Relaxed structures: In0.3125Ga0.6875As0.75P0.25/In0.4375Al0.5625P on GaAs0.9375P0.0625(001)

Each layer is strained to the substrate's lattice, and an alloy is one quasirandom cell.

Bulk In0.3125Ga0.6875As0.75P0.25, strained in its (001) plane (12 As, 11 Ga, 5 In and 4 P atoms), relaxed in r2SCAN+rVV10:
32
Lattice="7.9733 0 0 0 7.9733 0 0 0 11.6535" pbc="T T T"
Ga 4.015 7.953 0.644
In 7.951 7.966 0.628
Ga 4.048 4.016 0.698
Ga 7.909 4.012 0.676
As 1.983 4.003 2.013
P 5.987 4.092 2.105
As 2.095 7.966 2.083
As 5.885 7.876 2.182
In 5.947 2.054 3.613
In 2.037 2.014 3.654
Ga 5.982 5.929 3.651
In 1.979 5.967 3.696
P 7.862 6.041 5.107
As 7.967 1.917 5.201
As 4.082 5.936 5.218
As 4.003 2.026 5.317
Ga 4.007 7.947 6.625
Ga 7.941 7.903 6.575
Ga 4.001 4.004 6.716
In 7.959 4.042 6.666
As 1.981 7.946 8.025
P 2.09 4.002 8.089
P 5.883 3.992 8.108
As 5.985 7.961 8.052
Ga 2.026 2.042 9.434
Ga 5.955 2.038 9.424
Ga 2.03 5.927 9.442
Ga 5.945 5.932 9.433
As 7.956 2.109 10.801
As 7.965 5.875 10.779
As 4.013 2.004 10.912
As 3.997 5.974 10.888

A superlattice of the two layers (14 Al, 18 As, 15 Ga, 19 In and 30 P atoms), relaxed in r2SCAN:
96
Lattice="7.9733 0 0 0 7.9733 0 0 0 34.4071" pbc="T T T"
In 7.932 7.949 0.644
Ga 4.063 4.042 0.738
Ga 7.89 4.04 0.662
Ga 4.037 7.929 0.672
As 1.969 4.014 2.003
P 5.998 4.121 2.135
As 2.092 7.966 2.076
As 5.889 7.859 2.221
In 2.034 2.021 3.639
In 5.952 2.062 3.61
Ga 5.989 5.93 3.69
In 1.975 5.971 3.693
P 7.873 6.043 5.123
As 7.971 1.917 5.195
As 4.072 5.937 5.225
As 4 2.031 5.306
Ga 7.944 7.908 6.576
Ga 4.002 7.953 6.62
Ga 3.998 4.002 6.715
In 7.963 4.036 6.663
As 1.979 7.947 8.02
As 5.985 7.963 8.042
P 2.09 3.999 8.086
P 5.885 3.991 8.101
Ga 2.023 2.039 9.423
Ga 5.959 2.036 9.414
Ga 2.026 5.927 9.433
Ga 5.952 5.934 9.423
As 7.96 2.106 10.793
As 7.968 5.873 10.78
As 4.011 1.994 10.888
As 3.998 5.976 10.867
Ga 4.043 4.007 12.309
Ga 7.913 4.002 12.329
Ga 4.011 7.952 12.279
In 7.96 7.968 12.28
As 2.006 3.995 13.649
P 5.961 4.075 13.722
As 2.104 7.965 13.736
As 5.88 7.881 13.811
Ga 5.963 5.915 15.244
In 2.079 2.017 15.307
In 5.914 2.053 15.254
In 2.013 5.954 15.338
P 7.844 5.96 16.653
As 7.967 1.991 16.788
As 4.119 5.955 16.871
As 4.013 1.996 17.025
In 7.925 4.057 18.305
In 7.916 7.883 18.289
Al 4.021 4.021 18.355
Al 4.032 7.92 18.353
P 2.083 4.108 19.678
P 2.072 7.845 19.684
P 5.876 3.993 19.806
P 5.89 7.958 19.828
In 2.03 2 21.09
Al 5.941 2.005 21.117
Al 2.034 5.966 21.111
Al 5.936 5.962 21.129
P 0 5.881 22.366
P 7.868 2.088 22.467
P 3.983 5.978 22.492
P 4.092 1.99 22.583
Al 4.01 4.012 23.843
Al 7.939 4.018 23.837
Al 4.014 7.944 23.844
In 7.934 7.94 23.849
P 1.998 3.988 25.096
P 2.1 0.003 25.185
P 5.962 4.098 25.209
P 5.858 7.868 25.299
In 2.054 2.017 26.682
In 5.924 2.015 26.682
In 2.051 5.961 26.682
Al 5.93 5.965 26.682
P 7.87 5.984 28.001
P 0.004 1.993 28.116
P 4.101 5.974 28.204
P 3.988 1.999 28.319
Al 4.014 4.018 29.565
In 7.935 4.023 29.577
Al 4.014 7.944 29.587
In 7.944 7.94 29.587
P 2.102 4.1 30.925
P 5.858 3.99 31.031
P 2.095 7.874 30.976
P 5.875 0.007 31.064
Al 5.933 5.967 32.341
In 2.056 2.028 32.381
Al 5.927 2.019 32.36
Al 2.045 5.958 32.357
P 7.963 5.888 33.577
P 7.857 2.109 33.698
P 4.004 5.968 33.729
P 4.117 2.012 33.869
